Relaxed surfaces of SbAg5Mg5 (P3m1)

Miller indices refer to the conventional cell with roughly a = 4.7 Å, c = 11.4 Å. A slab's termination, or an adsorbate's site, needn't be the most stable one. Unless it was free, the lattice is the bulk crystal's, which may come from another functional.

A (0001) slab (5 Ag, 5 Mg and 1 Sb atoms), relaxed in r2SCAN+rVV10 with the first 4 atoms held:
11
Lattice="4.6435 0 0 -2.3217 4.0214 0 0 0 24.1232" pbc="T T F"
Ag 0 0 10.224
Mg 0 2.681 11.262
Ag 2.322 1.34 12.079
Mg 0 0 13.017
Sb 0 0 7.406
Ag 0 2.681 8.316
Mg 2.322 1.34 9.07
Ag 0 2.681 14.026
Mg 2.322 1.34 14.978
Ag 0 0 15.816
Mg 0 2.681 16.786

A (0001) slab (10 Ag, 10 Mg and 2 Sb atoms), relaxed in r2SCAN+rVV10 with the first 10 atoms held:
22
Lattice="4.6435 0 0 0 8.0427 0 0 0 25.7581" pbc="T T F"
Mg 0 2.681 11.262
Mg 2.322 6.702 11.262
Ag 2.322 1.34 12.079
Ag 0 5.362 12.079
Mg 0 0 13.017
Mg 2.322 4.021 13.017
Ag 0 2.681 14.141
Ag 2.322 6.702 14.141
Mg 2.322 1.34 14.905
Mg 0 5.362 14.905
Sb 0 0.015 7.454
Ag 2.322 6.678 8.449
Ag 0 2.675 8.554
Mg 2.322 1.307 9.127
Mg 0 5.391 9.174
Ag 2.322 4.026 9.993
Ag 0 8.042 10.326
Ag 2.322 3.998 15.679
Ag 0 0.029 15.774
Mg 2.322 6.611 16.977
Mg 0 2.877 17.147
Sb 2.322 4.122 18.39

A (01-14) slab (25 Ag, 25 Mg and 5 Sb atoms), relaxed in r2SCAN+rVV10 with the first 11 atoms held:
55
Lattice="4.6435 0 0 0 19.6913 0 0 0 23.936" pbc="T T F"
Ag 2.322 11.646 11.839
Ag 2.322 1.772 11.879
Ag 2.322 5.006 11.947
Mg 0 6.7 11.871
Mg 0 16.535 11.886
Mg 0 3.356 11.959
Ag 2.322 8.266 11.977
Mg 0 9.903 11.984
Mg 0 13.181 11.988
Ag 2.322 14.758 12.079
Sb 0 19.668 12.097
Mg 0 0.01 7.12
Mg 0 6.661 7.132
Mg 0 16.386 7.108
Mg 0 3.31 7.213
Mg 0 10.174 7.325
Ag 2.322 14.931 7.321
Ag 2.322 5.061 7.368
Ag 2.322 8.264 7.437
Sb 0 13.209 7.404
Ag 2.322 18.043 7.403
Ag 2.322 1.555 7.496
Ag 0 1.67 9.546
Ag 0 5.036 9.541
Ag 0 8.338 9.503
Mg 2.322 13.271 9.469
Ag 0 18.093 9.507
Mg 2.322 3.388 9.568
Mg 2.322 6.646 9.661
Mg 2.322 9.939 9.652
Ag 0 11.579 9.781
Mg 2.322 19.633 9.759
Sb 2.322 16.403 9.879
Mg 2.322 0.104 14.175
Ag 0 5.03 14.176
Ag 0 8.223 14.208
Mg 2.322 9.961 14.195
Ag 0 14.909 14.218
Ag 0 11.561 14.309
Mg 2.322 13.183 14.331
Mg 2.322 16.47 14.26
Sb 2.322 3.239 14.407
Mg 2.322 6.557 14.406
Ag 0 18.044 14.476
Ag 2.322 18.158 16.404
Mg 0 3.264 16.454
Ag 2.322 8.338 16.485
Ag 2.322 11.457 16.535
Ag 2.322 14.864 16.533
Sb 0 6.595 16.635
Ag 2.322 1.456 16.663
Mg 0 9.871 16.65
Mg 0 13.198 16.65
Mg 0 16.449 16.775
Mg 0 0.004 16.889

A (11-20) slab (25 Ag, 25 Mg and 5 Sb atoms), relaxed in r2SCAN+rVV10:
55
Lattice="8.0427 0 0 0 11.3581 0 0 0 23.6869" pbc="T T F"
Mg 2.773 4.104 7.004
Mg 5.343 1.867 7.073
Mg 5.349 7.505 7.126
Sb 7.962 0.063 7.179
Ag 2.562 1.332 7.205
Mg 0.041 5.784 7.158
Ag 0.011 3 7.349
Ag 5.505 4.667 7.251
Ag 2.624 6.975 7.293
Ag 0.022 8.529 7.33
Mg 2.535 9.8 7.409
Ag 1.413 4.668 9.437
Ag 3.988 2.977 9.462
Mg 4.033 5.764 9.462
Ag 4.058 8.511 9.48
Mg 6.738 9.766 9.484
Sb 4.02 11.347 9.519
Ag 6.634 1.219 9.557
Mg 1.298 1.808 9.551
Mg 6.714 4.049 9.593
Ag 6.679 6.946 9.559
Mg 1.35 7.566 9.587
Ag 2.696 1.158 11.843
Mg 5.324 2.125 11.843
Ag 0.036 2.954 11.843
Mg 2.709 4.01 11.843
Ag 5.349 4.997 11.843
Mg 0.072 5.758 11.843
Ag 2.781 6.9 11.843
Mg 5.385 7.799 11.843
Ag 0.022 8.514 11.843
Mg 2.697 9.692 11.843
Sb 8.026 11.323 11.843
Ag 6.634 1.219 14.13
Mg 1.298 1.808 14.136
Mg 6.714 4.049 14.094
Ag 6.679 6.946 14.128
Mg 1.35 7.566 14.1
Ag 3.988 2.977 14.225
Mg 4.033 5.764 14.225
Ag 4.058 8.511 14.206
Mg 6.738 9.766 14.203
Sb 4.02 11.347 14.168
Ag 1.413 4.668 14.25
Ag 0.011 3 16.338
Mg 2.535 9.8 16.278
Ag 5.505 4.667 16.436
Ag 2.624 6.975 16.394
Ag 0.022 8.529 16.357
Sb 7.962 0.063 16.507
Ag 2.562 1.332 16.482
Mg 0.041 5.784 16.529
Mg 5.343 1.867 16.614
Mg 5.349 7.505 16.561
Mg 2.773 4.104 16.683
